Relaxed point defects in VTi8B18 (P6/mmm)

Each is one defect in a periodic cell, named by the atoms that it adds and removes. Nearby atoms may have rearranged, and its site needn't be the most stable one. Unless it was free, the lattice is the bulk crystal's, which may come from another functional.

One interstitial O atom (B54OTi24V3), relaxed in r2SCAN with the lattice free:
82
Lattice="4.5503 7.8758 -0.0031 4.5503 -7.8758 0.0031 0 0.0038 -9.6732" pbc="T T T"
O 4.552 4.43 -9.282
B 4.552 -6.141 -8.062
B 4.552 -4.381 -8.056
B 3.038 -1.746 -8.069
B 6.065 -1.746 -8.069
B 1.51 -0.863 -8.055
B 4.552 -0.872 -8.058
B 7.593 -0.863 -8.055
B 1.506 0.867 -8.06
B 4.552 0.872 -8.068
B 7.597 0.867 -8.06
B 3.044 -3.505 -8.049
B 6.059 -3.505 -8.049
B 3.023 1.74 -8.049
B 6.08 1.74 -8.049
B 2.95 3.449 -7.904
B 6.153 3.449 -7.904
B 4.552 4.371 -7.875
B 4.552 6.253 -7.873
Ti 4.552 -2.624 -6.452
Ti 3.027 -0.003 -6.452
Ti 6.076 -0.003 -6.452
V 4.552 -7.86 -6.415
Ti 3.06 -5.275 -6.431
Ti 6.043 -5.275 -6.431
Ti 1.526 -2.613 -6.443
Ti 7.577 -2.613 -6.443
Ti 4.552 2.609 -6.448
B 3.036 -1.747 -4.85
B 6.067 -1.747 -4.85
B 4.552 4.376 -4.86
B 4.552 -6.136 -4.827
B 4.552 -4.378 -4.833
B 3.039 -3.503 -4.842
B 6.064 -3.503 -4.842
B 1.509 -0.866 -4.843
B 4.552 -0.874 -4.843
B 7.594 -0.866 -4.843
B 1.507 0.868 -4.835
B 4.552 0.869 -4.849
B 7.596 0.868 -4.835
B 3.028 1.744 -4.844
B 6.075 1.744 -4.844
B 3.031 3.498 -4.842
B 6.072 3.498 -4.842
B 4.552 6.14 -4.844
Ti 1.521 -2.61 -3.266
Ti 7.582 -2.61 -3.266
Ti 4.552 2.615 -3.267
Ti 3.044 -5.263 -3.232
Ti 4.552 -2.625 -3.246
V 0.001 0.004 -3.248
Ti 3.024 0.002 -3.245
Ti 6.079 0.002 -3.245
Ti 1.509 2.613 -3.235
B 4.552 4.378 -1.843
B 3.041 -1.741 -1.659
B 6.062 -1.741 -1.659
B 4.552 0.869 -1.653
B 3.03 3.501 -1.667
B 6.073 3.501 -1.667
B 4.552 6.145 -1.678
B 4.552 -6.14 -1.614
B 4.552 -4.381 -1.624
B 3.042 -3.5 -1.64
B 6.061 -3.5 -1.64
B 1.511 -0.864 -1.637
B 4.552 -0.871 -1.641
B 7.592 -0.864 -1.637
B 1.508 0.868 -1.624
B 7.596 0.868 -1.624
B 3.031 1.745 -1.636
B 6.072 1.745 -1.636
Ti 1.631 -2.568 -0.058
Ti 7.472 -2.568 -0.058
Ti 4.552 -2.628 -0.01
Ti 3.022 0 -0.011
Ti 6.081 0 -0.011
Ti 4.552 2.538 -0.04
Ti 1.523 2.621 -0.004
Ti 7.58 2.621 -0.004
V 4.552 7.866 -0.01
